Relaxed surfaces of HfSc3H8 (Cmmm)

Miller indices refer to the conventional cell with roughly a = 9.5 Å, b = 6.7 Å, c = 3.4 Å. A slab's termination, or an adsorbate's site, needn't be the most stable one. Unless it was free, the lattice is the bulk crystal's, which may come from another functional.

A (110) slab (16 H, 2 Hf and 6 Sc atoms), relaxed in r2SCAN with the first 12 atoms held:
24
Lattice="3.3413 0 0 0 5.8153 0 0 0 24.6057" pbc="T T F"
H 1.671 1.01 10.292
H 0 3.859 10.287
Hf 0 1.954 10.958
Sc 1.671 4.862 10.958
H 0 0.049 11.629
H 1.671 2.899 11.624
H 0 1.962 12.977
H 1.671 4.863 13.008
Sc 0 0.023 13.696
Sc 1.671 2.931 13.696
H 1.671 0.999 14.384
H 0 3.9 14.415
H 0 0.018 7.382
H 1.671 2.906 7.383
Sc 1.671 0.977 8.285
Sc 0 3.886 8.278
H 0 1.951 8.908
H 1.671 4.858 8.871
H 0 0.006 15.829
H 1.671 2.941 15.797
Sc 1.671 1.007 16.395
Hf 0 3.895 16.352
H 0 2.05 17.261
H 1.671 4.783 17.263

A (201) slab (32 H, 4 Hf and 12 Sc atoms), relaxed in r2SCAN:
48
Lattice="6.7014 0 0 -3.3507 5.8099 0 0 0 24.6046" pbc="T T F"
H 0 0.075 7.379
H -1.588 2.845 7.379
H 1.588 2.845 7.379
H 0 5.783 7.372
Sc 3.351 1.901 8.249
Hf 0 1.92 8.319
Sc -1.661 4.829 8.259
Sc 1.661 4.829 8.259
H 3.351 3.853 8.805
H 1.662 0.955 8.854
H 5.039 0.955 8.854
H 0 3.839 8.89
H 3.351 1.909 10.243
H 0 1.929 10.256
H -1.65 4.799 10.26
H 1.65 4.799 10.26
Sc 3.351 3.843 10.944
Sc 1.679 0.934 10.956
Sc 5.022 0.934 10.956
Hf 0 3.847 10.963
H -1.65 2.886 11.613
H 1.65 2.886 11.613
H 0 5.754 11.64
H 3.351 5.778 11.629
H 1.701 0.912 12.992
H 5.001 0.912 12.992
H 3.351 3.83 12.975
H 0 3.855 12.964
Sc 1.672 2.864 13.649
Sc 5.03 2.864 13.649
Hf 0 5.761 13.642
Sc 3.351 5.765 13.661
H 3.351 1.869 14.348
H -1.65 4.809 14.344
H 1.65 4.809 14.344
H 0 1.889 14.362
H 0 5.769 15.715
H 1.689 2.843 15.751
H 5.013 2.843 15.751
H 3.351 5.755 15.8
Hf 3.351 1.878 16.285
Sc -1.661 4.779 16.346
Sc 1.661 4.779 16.346
Sc 0 1.897 16.356
H 1.763 0.953 17.226
H 4.939 0.953 17.226
H 3.351 3.723 17.226
H 0 3.825 17.233

A (010) slab (32 H, 4 Hf and 12 Sc atoms), relaxed in r2SCAN:
48
Lattice="3.3413 0 0 0 9.506 0 0 0 28.4617" pbc="T T F"
H 0 8.326 7.401
H 0 5.802 7.47
Sc 1.671 7.075 7.729
H 1.671 3.674 9.05
H 1.671 1.129 9.07
H 1.671 8.309 9.232
Hf 0 4.832 9.289
H 1.671 5.922 9.287
Sc 0 9.464 9.258
Sc 1.671 2.387 10.777
H 0 3.563 10.809
H 0 1.194 10.864
H 0 5.917 10.892
H 0 8.347 10.934
Sc 1.671 7.152 10.966
H 1.671 1.189 12.52
H 1.671 3.545 12.525
Hf 0 0.024 12.56
Sc 0 4.742 12.582
H 1.671 5.943 12.585
H 1.671 8.375 12.587
H 0 1.185 14.193
Sc 1.671 2.384 14.21
H 0 8.345 14.197
H 0 3.592 14.265
H 0 5.938 14.269
Sc 1.671 7.137 14.252
H 1.671 1.19 15.877
H 1.671 3.622 15.875
Hf 0 4.777 15.902
H 1.671 5.942 15.942
H 1.671 8.298 15.937
Sc 0 9.495 15.88
Sc 1.671 2.399 17.495
H 0 3.594 17.528
H 0 1.164 17.569
H 0 5.947 17.597
Sc 1.671 7.14 17.684
H 0 8.316 17.653
Hf 0 0.079 19.172
H 1.671 1.169 19.175
H 1.671 3.556 19.23
Sc 0 4.711 19.203
H 1.671 5.882 19.391
H 1.671 8.427 19.412
Sc 1.671 2.322 20.732
H 0 1.049 20.991
H 0 3.573 21.061

A (130) slab (40 H, 5 Hf and 15 Sc atoms), relaxed in r2SCAN with the first 25 atoms held:
60
Lattice="3.3413 0 0 0 14.6474 0 0 0 27.4977" pbc="T T F"
H 0 4.623 11.809
H 1.671 11.989 11.849
Sc 1.671 5.791 12.114
Hf 0 13.114 12.114
H 0 6.958 12.418
H 1.671 14.239 12.378
H 1.671 1.931 12.928
H 0 9.237 12.954
Sc 0 3.094 13.201
Sc 1.671 10.418 13.201
H 0 11.599 13.448
H 1.671 4.256 13.474
H 1.671 6.596 14.024
H 0 13.877 13.983
Sc 1.671 0.397 14.288
Hf 0 7.721 14.288
H 0 1.565 14.593
H 1.671 8.846 14.552
H 0 3.843 15.128
H 1.671 11.185 15.102
Sc 1.671 5.024 15.375
Sc 0 12.348 15.375
H 0 6.205 15.623
H 1.671 13.51 15.649
H 0 8.484 16.158
H 1.671 8.09 7.36
H 1.671 10.425 7.924
Hf 0 9.173 7.982
H 0 5.249 8.486
Sc 1.671 6.55 8.889
H 0 7.677 9.154
H 1.671 2.739 9.51
H 0 9.994 9.696
Hf 0 3.905 10.02
Sc 1.671 11.138 9.995
H 1.671 4.989 10.177
H 0 12.338 10.2
H 0 0.01 10.725
H 1.671 7.299 10.756
Sc 1.671 1.176 11.092
Sc 0 8.469 11.081
H 0 2.328 11.234
H 1.671 9.648 11.328
H 1.671 1.22 16.164
Hf 0 2.35 16.414
Sc 1.671 9.623 16.382
H 1.671 3.476 16.709
H 0 10.744 16.822
H 1.671 5.825 17.3
H 0 13.154 17.373
Sc 0 6.936 17.487
Sc 1.671 14.349 17.485
H 0 0.821 17.773
H 1.671 8.179 17.954
H 0 3.155 18.318
Sc 1.671 4.266 18.571
H 0 5.49 19.049
H 1.671 0.344 19.535
Sc 0 1.636 19.541
H 1.671 2.791 20.113
